Relaxed surfaces of TiTaAlC (P-3m1)

Miller indices refer to the conventional cell with roughly a = 3.1 Å, c = 13.8 Å. A slab's termination, or an adsorbate's site, needn't be the most stable one. Unless it was free, the lattice is the bulk crystal's, which may come from another functional.

A (01-12) slab (10 Al, 10 C, 10 Ta and 10 Ti atoms), relaxed in r2SCAN:
40
Lattice="3.0648 0 0 0 14.8173 0 0 0 27.3677" pbc="T T F"
Ta 0 8.471 7.613
Al 0 11.188 8.414
Ti 1.532 13.517 8.441
C 1.532 7.401 8.557
C 0 0.071 8.653
Ti 1.532 1.406 9.19
Al 0 3.868 9.31
Ta 0 6.635 9.855
Ta 1.532 9.281 9.915
Al 1.532 11.976 10.806
Ti 0 14.38 10.798
C 1.532 0.953 11.228
C 0 8.358 11.175
Ti 0 2.322 11.643
Al 1.532 4.792 11.579
Ta 1.532 7.509 12.441
Ta 0 10.158 12.407
Ti 1.532 0.503 13.275
Al 0 12.892 13.275
C 0 1.902 13.684
C 1.532 9.31 13.684
Ti 1.532 3.3 14.092
Al 0 5.729 14.093
Ta 1.532 11.112 14.926
Ta 0 8.463 14.961
Ti 0 1.482 15.724
Al 1.532 13.829 15.789
C 1.532 2.851 16.14
C 0 10.263 16.192
Ti 0 4.241 16.57
Al 1.532 6.645 16.561
Ta 1.532 9.34 17.452
Ta 0 11.986 17.513
Al 0 14.753 18.058
Ti 1.532 2.398 18.178
C 0 3.733 18.714
C 1.532 11.22 18.811
Ti 1.532 5.104 18.927
Al 0 7.433 18.953
Ta 0 10.15 19.754

A (10-13) slab (20 Al, 20 C, 20 Ta and 20 Ti atoms), relaxed in r2SCAN:
80
Lattice="6.1296 0 0 1.5324 15.9617 0 0 0 26.4017" pbc="T T F"
C 1.532 15.728 7.577
C 1.532 7.265 8.417
C 4.597 7.263 8.415
Al 1.533 3.387 8.471
Al 4.597 3.388 8.472
Ti 1.532 14.002 8.477
Ti 4.597 14.06 8.476
Ta 3.066 8.743 8.596
Ta 6.128 8.742 8.596
Ti 1.474 0.497 8.667
Ti 4.656 0.497 8.668
Ta 3.064 5.816 8.769
Ta 6.13 5.811 8.764
Al 1.532 11.061 8.997
Al 4.597 11.094 8.958
C 3.069 14.623 9.711
C 6.125 14.622 9.711
Al 3.065 2.056 10.621
Al 6.13 2.053 10.64
Ti 3.07 12.731 10.713
Ti 6.124 12.731 10.712
Ta 1.532 7.521 10.755
Ta 4.598 7.516 10.754
C 3.064 5.966 10.888
C 6.13 5.963 10.886
Ta 1.533 4.444 11.083
Ta 4.597 4.444 11.083
Ti 1.532 15.171 11.086
Ti 4.598 15.193 11.058
Al 3.074 9.901 11.19
Al 6.121 9.901 11.188
C 1.532 13.301 12.047
C 4.597 13.312 12.045
Al 1.533 0.739 12.972
Al 4.596 0.739 12.972
Ta 3.065 6.225 13.039
Ta 6.13 6.224 13.036
Ti 1.532 11.435 13.031
Ti 4.598 11.438 13.035
C 1.532 4.671 13.201
C 4.597 4.671 13.201
Ta 3.065 3.117 13.366
Ta 6.13 3.117 13.363
Al 1.532 8.602 13.43
Al 4.598 8.602 13.429
Ti 3.066 13.868 13.37
Ti 6.129 13.865 13.367
C 3.065 12.002 14.354
C 6.13 11.991 14.357
Al 1.524 15.403 15.211
Al 4.606 15.402 15.214
Ta 1.532 4.897 15.319
Ta 4.598 4.898 15.319
Ti 3.065 10.132 15.316
Ti 6.129 10.11 15.344
C 3.064 3.379 15.516
C 6.13 3.376 15.514
Ta 1.533 1.821 15.647
Ta 4.597 1.825 15.648
Ti 1.527 12.572 15.689
Ti 4.603 12.572 15.689
Al 3.065 7.288 15.762
Al 6.129 7.285 15.781
C 1.528 10.681 16.69
C 4.601 10.681 16.691
Al 3.065 14.242 17.404
Al 6.13 14.209 17.444
Ta 3.065 3.531 17.637
Ta 6.13 3.525 17.633
Ti 1.591 8.845 17.735
Ti 4.538 8.844 17.733
Ta 3.067 0.599 17.806
Ta 6.128 0.598 17.806
Al 1.532 5.955 17.93
Al 4.598 5.954 17.93
Ti 6.13 11.243 17.926
Ti 3.065 11.301 17.925
C 1.533 2.076 17.985
C 4.597 2.079 17.986
C 3.065 9.575 18.825

A (01-18) slab (16 Al, 16 C, 16 Ta and 16 Ti atoms), relaxed in r2SCAN with the first 34 atoms held:
64
Lattice="3.0648 0 0 0 25.3423 0 0 0 29.4261" pbc="T T F"
Al 0 13.105 11.797
Ti 0 17.304 11.834
Ti 1.532 22.261 12.33
Al 1.532 1.118 12.367
Ta 0 10.395 12.716
C 0 8.223 12.806
C 0 20.895 12.806
Ta 0 6.052 12.897
Al 1.532 15.329 13.245
Ti 1.532 19.528 13.283
Al 0 3.342 13.816
Ti 0 24.485 13.779
Ta 1.532 12.618 14.164
Ta 1.532 8.276 14.346
C 1.532 10.447 14.255
C 1.532 23.118 14.255
Al 0 17.553 14.694
Ti 0 21.752 14.732
Ti 1.532 1.366 15.227
Al 1.532 5.566 15.265
Ta 0 14.842 15.613
C 0 0 15.704
C 0 12.671 15.704
Ta 0 10.5 15.795
Al 1.532 19.777 16.143
Ti 1.532 23.976 16.181
Ti 0 3.59 16.676
Al 0 7.79 16.714
Ta 1.532 17.066 17.062
C 1.532 2.224 17.153
Ta 1.532 12.724 17.244
C 1.532 14.895 17.153
Ti 0 0.857 17.63
Al 0 22 17.592
Al 1.532 6.384 7.532
Ta 1.532 3.703 8.418
Al 0 8.586 8.891
C 0 3.808 9.866
Ta 0 5.973 9.876
Ta 0 1.674 9.96
Al 1.532 10.901 10.404
Ti 0 19.995 10.943
Al 0 24.407 10.956
Ta 1.532 8.191 11.275
C 1.532 18.611 11.28
Ta 1.532 3.811 11.432
C 1.532 6.009 11.388
Ti 1.532 5.829 18.113
Al 1.532 9.996 18.13
C 0 4.438 18.637
C 0 17.159 18.606
Ta 0 14.937 18.667
Ta 0 19.365 18.724
Ti 1.532 3.091 19.065
Ti 0 8.071 19.528
Al 0 12.173 19.603
C 1.532 6.692 20.047
C 1.532 19.19 20.047
Ta 1.532 17.206 20.077
Ti 0 5.373 20.513
Al 1.532 14.163 20.835
Ti 1.532 10.225 20.924
C 0 8.964 21.543
Ti 1.532 7.591 21.902

A (02-21) slab (16 Al, 16 C, 16 Ta and 16 Ti atoms), relaxed in r2SCAN with the first 28 atoms held:
64
Lattice="3.0648 0 0 -1.5324 27.7946 0 0 0 27.2449" pbc="T T F"
Al 1.532 24.742 11.413
C 0 14.277 11.528
Al 1.532 3.813 11.643
Ta 1.532 19.992 11.869
Ti 0 27.077 12.078
C 0 7.392 12.189
Ti 1.532 15.502 12.299
Ta 0 22.587 12.509
Al 1.532 10.971 12.734
C 0 0.507 12.849
Al 0 17.837 12.964
Ta 1.532 6.221 13.19
Ti 0 13.306 13.399
C 1.532 21.416 13.51
Ti 1.532 1.731 13.621
Ta 0 8.817 13.83
Al 0 24.996 14.055
C 1.532 14.531 14.17
Al 0 4.066 14.285
Ta 0 20.245 14.511
Ti 1.532 27.33 14.72
C 1.532 7.646 14.831
Ti 0 15.755 14.942
Ta 1.532 22.841 15.151
Al 0 11.225 15.376
C 1.532 0.76 15.491
Al 1.532 18.09 15.606
Ta 0 6.475 15.832
Al 1.532 10.483 7.747
Ti 0 12.809 8.257
Ta 0 8.311 8.715
C 1.532 14.089 8.804
Al 0 24.477 9.013
C 1.532 6.999 9.427
Ti 1.532 26.819 9.561
Ti 0 15.238 9.676
Ta 1.532 22.308 10.029
C 1.532 0.298 10.128
Al 0 10.751 10.184
Ta 0 6.015 10.549
Al 1.532 17.569 10.473
Ti 1.532 13.052 10.75
C 0 21.041 10.776
Ti 0 1.463 10.988
Ta 1.532 8.562 11.18
Ti 1.532 13.57 16.025
C 0 21.684 16.15
Ti 0 1.99 16.265
Ta 1.532 9.024 16.469
Al 1.532 25.224 16.693
Al 1.532 4.287 16.832
C 0 14.73 16.887
Ta 1.532 20.504 17.168
Ti 0 27.586 17.345
Ti 1.532 15.994 17.463
C 0 8.038 17.589
Ta 0 23.043 17.804
Al 0 18.254 18.139
C 0 0.954 18.204
Ta 1.532 6.727 18.299
Ti 1.532 2.231 18.76
C 1.532 22.044 18.926
Al 0 4.554 19.267
Ta 0 20.743 19.568

A (10-13) slab (10 Al, 10 C, 10 Ta and 10 Ti atoms), relaxed in r2SCAN with the first 16 atoms held:
40
Lattice="3.0648 0 0 1.5324 15.9617 0 0 0 25.4694" pbc="T T F"
C 3.065 11.99 11.118
Ta 1.532 4.881 12.131
Ti 3.065 10.114 12.081
Al 1.532 15.383 12.051
C 3.065 3.347 12.269
Ta 1.532 1.812 12.406
Al 3.065 7.272 12.486
Ti 1.532 12.541 12.456
C 1.532 10.666 13.419
Ta 3.065 3.557 14.431
Ti 1.532 8.79 14.381
Al 3.065 14.059 14.351
C 1.532 2.023 14.569
Ta 3.065 0.488 14.706
Al 1.532 5.948 14.787
Ti 3.065 11.217 14.757
Al 3.065 2.041 7.528
C 3.065 5.954 7.482
Ti 3.065 12.747 7.527
Ta 1.532 7.43 7.667
Ta 1.532 4.503 7.835
Ti 1.532 15.125 7.853
Al 3.065 9.79 8.023
C 1.532 13.301 8.801
Al 1.532 0.727 9.722
Ta 3.065 6.194 9.824
Ti 1.532 11.431 9.778
C 1.532 4.648 9.962
Ta 3.065 3.125 10.137
Ti 3.065 13.87 10.138
Al 1.532 8.587 10.248
C 3.065 9.341 15.742
Al 1.532 12.878 16.522
Ta 1.532 2.178 16.704
Ti 3.065 7.501 16.886
Ta 3.065 15.219 16.891
Al 3.065 4.593 17.016
Ti 1.532 9.926 17.016
C 3.065 0.732 17.055
C 1.532 8.227 17.863

A (03-32) slab (24 Al, 24 C, 24 Ta and 24 Ti atoms), relaxed in r2SCAN with the first 40 atoms held:
96
Lattice="3.0648 0 0 0 41.8395 0 0 0 27.7915" pbc="T T F"
Al 0 38.91 11.838
Al 1.532 3.94 11.851
Ti 1.532 15.644 12.138
Ta 0 22.732 12.123
C 0 7.534 12.283
C 1.532 28.454 12.283
Ta 0 34.176 12.443
Ti 1.532 41.265 12.429
Al 1.532 11.129 12.715
Al 0 17.999 12.729
Ti 0 29.703 13.016
Ta 1.532 36.791 13.001
C 0 0.673 13.161
C 1.532 21.593 13.161
Ta 1.532 6.396 13.321
Ti 0 13.484 13.306
Al 0 25.188 13.593
Al 1.532 32.057 13.606
Ti 1.532 1.922 13.893
Ta 0 9.01 13.878
C 1.532 14.732 14.038
C 0 35.652 14.038
Ta 0 20.454 14.199
Ti 1.532 27.543 14.184
Al 0 4.277 14.484
Al 1.532 39.247 14.471
Ti 0 15.981 14.771
Ta 1.532 23.069 14.756
C 1.532 7.871 14.916
C 0 28.791 14.916
Ta 1.532 34.513 15.076
Ti 0 41.601 15.061
Al 0 11.466 15.348
Al 1.532 18.335 15.361
Ti 1.532 30.039 15.648
Ta 0 37.128 15.634
C 1.532 1.01 15.794
C 0 21.93 15.794
Ti 1.532 13.821 15.939
Ta 0 6.732 15.954
Al 1.532 10.488 7.751
Ti 0 12.829 8.189
Al 0 24.58 8.591
C 1.532 14.127 8.694
Ta 0 8.346 8.784
Ti 1.532 26.896 9.059
Al 1.532 38.57 9.448
C 1.532 7.055 9.535
Ti 0 15.302 9.529
Ta 1.532 22.462 9.638
C 0 28.191 9.572
Ti 0 40.928 9.921
Al 0 10.832 10.178
Al 1.532 17.668 10.25
C 1.532 0.38 10.448
C 0 21.198 10.39
Ti 1.532 29.364 10.406
Ta 0 36.433 10.531
Ta 0 6.106 10.688
Ti 1.532 13.151 10.672
Al 1.532 24.896 11.054
Al 0 31.714 11.127
Ta 1.532 8.673 11.239
Ti 0 1.571 11.271
C 1.532 35.191 11.318
C 0 14.407 11.415
Ta 1.532 20.187 11.484
Ti 0 27.208 11.546
Al 1.532 25.496 16.227
Al 0 32.395 16.234
Ti 0 2.264 16.529
Ta 1.532 9.302 16.51
C 1.532 36.002 16.668
C 0 15.013 16.752
Ti 0 27.878 16.797
Ta 1.532 20.788 16.851
Al 1.532 4.578 17.023
Al 0 39.557 17.101
Ti 1.532 16.299 17.282
Ta 0 23.35 17.399
C 1.532 29.069 17.621
Ti 1.532 0.1 17.677
C 0 8.352 17.662
Ta 0 34.853 17.722
Al 0 18.575 17.892
Ti 0 30.352 18.156
Ta 1.532 37.411 18.28
Ta 1.532 7.063 18.412
C 0 1.289 18.499
C 1.532 22.389 18.555
Al 1.532 32.633 18.759
Ti 1.532 2.584 19.014
Ta 0 21.111 19.239
Al 0 4.922 19.447
C 0 36.446 19.432
Ta 1.532 35.165 20.112

A (01-17) slab (14 Al, 14 C, 14 Ta and 14 Ti atoms), relaxed in r2SCAN with the first 24 atoms held:
56
Lattice="3.0648 0 0 -1.5324 23.1638 0 0 0 27.8811" pbc="T T F"
Ta 0 14.732 11.758
C 0 16.904 11.803
Ta 0 19.077 11.848
Ti 0 7.78 12.205
Al 0 11.969 12.506
C 1.532 6.387 12.596
Al 0 0.804 12.686
Ti 0 4.993 12.986
Ta 1.532 16.86 13.343
C 1.532 19.033 13.388
Ta 1.532 21.205 13.433
Ti 1.532 9.909 13.79
Al 1.532 14.098 14.091
C 0 8.515 14.181
Al 1.532 2.933 14.271
Ti 1.532 7.122 14.571
Ta 0 18.989 14.928
Ta 1.532 0.17 15.018
C 0 21.162 14.973
Ti 0 12.038 15.376
Al 0 16.227 15.676
C 1.532 10.644 15.766
Al 0 5.062 15.856
Ti 0 9.251 16.156
Ti 1.532 1.325 7.528
C 1.532 23.101 7.811
Al 0 17.515 8.05
Ti 0 21.802 8.352
Ta 0 14.74 8.73
Ti 0 3.453 9.043
C 1.532 2.109 9.434
Al 1.532 19.67 9.444
Ti 0 0.699 9.87
Ta 1.532 12.655 10.161
C 1.532 14.787 10.19
Ta 1.532 16.94 10.3
Ti 1.532 5.652 10.642
C 0 4.279 10.968
Al 1.532 9.982 10.969
Al 0 21.835 11.129
Ti 1.532 2.857 11.414
C 0 0.164 16.533
Ta 1.532 21.152 16.486
Ta 0 2.326 16.646
Ti 1.532 14.101 16.863
Al 1.532 18.418 17.23
Al 1.532 7.089 17.359
C 0 12.792 17.427
Ti 1.532 11.409 17.684
Ta 1.532 0.055 18.047
C 1.532 2.274 18.186
Ta 1.532 4.464 18.446
Al 0 20.483 18.789
Ta 0 2.215 19.647
C 0 4.201 19.762
Al 1.532 22.497 20.308

A (10-17) slab (14 Al, 14 C, 14 Ta and 14 Ti atoms), relaxed in r2SCAN with the first 26 atoms held:
56
Lattice="3.0648 0 0 1.5324 23.1638 0 0 0 28.4095" pbc="T T F"
Ti 3.065 10.416 11.725
Ta 3.065 21.574 11.896
Al 3.065 17.392 12.205
C 1.532 23.037 12.379
Al 1.532 5.518 12.554
Ta 1.532 1.336 12.863
Ti 1.532 12.494 13.034
C 1.532 10.391 13.172
Ti 1.532 8.287 13.31
Ta 1.532 19.445 13.481
Al 1.532 15.263 13.79
C 3.065 20.908 13.965
Al 3.065 3.389 14.139
Ta 1.532 22.371 14.448
Ti 3.065 10.365 14.619
C 3.065 8.262 14.757
Ti 3.065 6.159 14.895
Ta 3.065 17.316 15.066
Al 3.065 13.134 15.376
C 1.532 18.779 15.55
Al 1.532 1.26 15.724
Ta 3.065 20.242 16.033
Ti 1.532 8.236 16.204
C 1.532 6.133 16.342
Ti 1.532 4.03 16.48
Ta 1.532 15.188 16.652
Al 3.065 0.505 7.569
Ta 1.532 2.642 8.753
C 3.065 4.129 9.008
Al 3.065 21.777 9.035
Ta 1.532 5.43 9.739
Ti 1.532 12.522 10.138
C 1.532 14.402 10.1
Ta 3.065 0.536 10.373
Al 1.532 19.524 10.678
C 1.532 2 10.787
Al 3.065 7.477 10.99
Ta 3.065 3.469 11.265
Ti 3.065 14.672 11.284
C 3.065 12.501 11.532
Al 1.532 11.151 16.93
C 3.065 16.651 17.142
Al 1.532 22.308 17.317
Ta 1.532 18.112 17.567
Ti 3.065 6.095 17.761
Ti 3.065 1.879 18.016
C 3.065 4.025 17.963
Ta 3.065 13.19 18.162
C 1.532 14.486 18.893
Al 3.065 20.133 18.922
Ta 3.065 15.961 19.169
Ti 1.532 3.896 19.382
C 1.532 1.835 19.456
Ti 3.065 22.958 19.618
Al 1.532 18.089 20.318
Ti 3.065 1.782 20.843

A (01-13) slab (20 Al, 20 C, 20 Ta and 20 Ti atoms), relaxed in r2SCAN:
80
Lattice="3.0648 0 0 0 31.9234 0 0 0 26.4017" pbc="T T F"
C 0 6.125 7.425
Ta 0 7.905 8.319
Ta 1.532 23.875 8.407
Ta 1.532 5.378 8.535
Ti 1.532 13.289 8.493
C 0 14.687 8.494
C 1.532 30.557 8.549
Al 1.532 2.529 8.559
Al 0 18.64 8.584
Ti 0 29.159 8.57
Ti 0 0.044 8.846
Al 0 10.928 8.809
Ti 1.532 16.088 8.82
Ta 0 21.411 8.848
Al 1.532 26.788 8.852
C 1.532 7.286 9.64
C 0 23.338 9.755
Al 0 3.822 10.631
Ta 1.532 9.29 10.597
Ti 0 14.525 10.688
Al 1.532 19.827 10.728
Ta 0 25.259 10.708
Ti 1.532 30.443 10.748
C 1.532 15.97 10.902
C 0 31.889 10.934
Ta 0 6.649 11.036
Al 1.532 12.125 11.033
Ti 1.532 1.387 11.116
Ti 0 17.395 11.109
Al 0 28.067 11.13
Ta 1.532 22.641 11.153
C 0 8.62 11.975
C 1.532 24.617 12.106
Ta 0 10.601 12.912
Al 1.532 5.167 12.973
Ti 1.532 15.844 12.998
Ta 1.532 26.579 13.029
Ti 0 31.798 13.037
Al 0 21.13 13.058
C 1.532 1.324 13.201
C 0 17.286 13.201
Al 0 13.441 13.344
Ti 0 2.773 13.364
Ta 1.532 7.992 13.373
Ti 1.532 18.728 13.404
Al 1.532 29.404 13.428
Ta 0 23.971 13.49
C 1.532 9.955 14.295
C 0 25.951 14.426
Ta 1.532 11.931 15.249
Ti 1.532 1.261 15.286
Al 0 6.504 15.271
Ti 0 17.177 15.293
Al 1.532 22.446 15.369
Ta 0 27.923 15.366
C 0 2.682 15.468
C 1.532 18.602 15.5
Ti 1.532 4.128 15.654
Ta 0 9.312 15.694
Al 1.532 14.744 15.674
Ti 0 20.047 15.714
Ta 1.532 25.282 15.805
Al 0 30.749 15.771
C 0 11.234 16.647
C 1.532 27.285 16.761
Al 1.532 7.783 17.55
Ti 0 2.604 17.556
Ta 0 13.161 17.554
Ti 1.532 18.483 17.581
Al 0 23.644 17.592
Al 1.532 0.119 17.843
Ti 0 5.412 17.832
Al 0 15.931 17.818
C 1.532 4.015 17.853
C 0 19.884 17.908
Ti 1.532 21.283 17.909
Ta 1.532 29.193 17.867
Ta 1.532 10.697 17.995
Ta 0 26.666 18.083
C 0 28.446 18.977

A (01-15) slab (24 Al, 24 C, 24 Ta and 24 Ti atoms), relaxed in r2SCAN:
96
Lattice="3.0648 0 0 0 38.3401 0 0 0 26.3921" pbc="T T F"
C 0 5.204 7.443
Al 1.532 29.044 7.625
Ta 1.532 26.193 7.825
Ta 0 7.14 7.898
Al 0 10.242 7.911
Ti 0 16.854 8.336
C 0 34.666 8.344
Ti 1.532 36.074 8.319
C 1.532 15.441 8.373
Ta 1.532 4.715 8.69
Ti 0 14.066 8.7
Ti 1.532 33.281 8.653
Ta 0 23.89 8.899
Al 1.532 1.928 9.333
C 1.532 6.824 9.331
Al 0 21.124 9.309
C 0 25.997 9.267
Al 0 30.966 9.341
Al 1.532 11.872 9.581
Ta 0 28.103 9.746
Ta 1.532 8.984 9.847
Ti 1.532 18.75 10.19
Ti 0 37.944 10.188
C 0 17.316 10.33
C 1.532 36.51 10.321
Ti 1.532 15.86 10.539
Ti 0 35.05 10.51
Ta 0 6.526 10.842
Ta 1.532 25.664 10.796
Al 0 3.686 11.081
Al 1.532 22.833 11.098
C 1.532 27.822 11.238
C 0 8.645 11.342
Al 1.532 32.827 11.391
Al 0 13.653 11.484
Ta 1.532 29.965 11.613
Ta 0 10.784 11.765
Ti 1.532 1.443 12.1
Ti 0 20.608 12.092
C 1.532 19.157 12.238
C 0 38.336 12.234
Ti 0 17.712 12.406
Ti 1.532 36.89 12.401
Ta 0 27.534 12.726
Ta 1.532 8.355 12.837
Al 0 24.681 13.026
Al 1.532 5.509 13.059
C 0 29.688 13.122
C 1.532 10.49 13.27
Al 0 34.668 13.333
Al 1.532 15.496 13.366
Ta 0 31.822 13.555
Ta 1.532 12.643 13.666
Ti 0 3.287 13.991
Ti 1.532 22.466 13.986
C 1.532 1.842 14.158
C 0 21.02 14.154
Ti 0 0.394 14.292
Ti 1.532 19.57 14.3
Ta 1.532 29.394 14.628
Ta 0 10.213 14.779
Al 1.532 26.524 14.908
Al 0 7.351 15.001
C 1.532 31.532 15.05
C 0 12.356 15.154
Al 0 17.344 15.294
Al 1.532 36.492 15.311
Ta 1.532 33.652 15.55
Ta 0 14.513 15.596
Ti 1.532 5.127 15.883
Ti 0 24.317 15.853
C 0 3.668 16.072
C 1.532 22.862 16.062
Ti 1.532 2.233 16.204
Ti 0 21.428 16.202
Ta 0 31.194 16.545
Ta 1.532 12.075 16.646
Al 0 28.306 16.811
Al 1.532 9.212 17.051
C 1.532 14.181 17.125
Al 1.532 19.054 17.083
C 0 33.354 17.061
Al 0 38.25 17.059
Ta 1.532 16.287 17.493
Ti 0 6.897 17.739
Ti 1.532 26.112 17.692
Ta 0 35.462 17.702
C 1.532 5.511 18.048
C 0 24.737 18.019
Ti 0 4.103 18.073
Ti 1.532 23.323 18.057
Al 1.532 29.936 18.481
Ta 1.532 33.038 18.494
Ta 0 13.985 18.567
Al 0 11.134 18.767
C 1.532 34.974 18.949
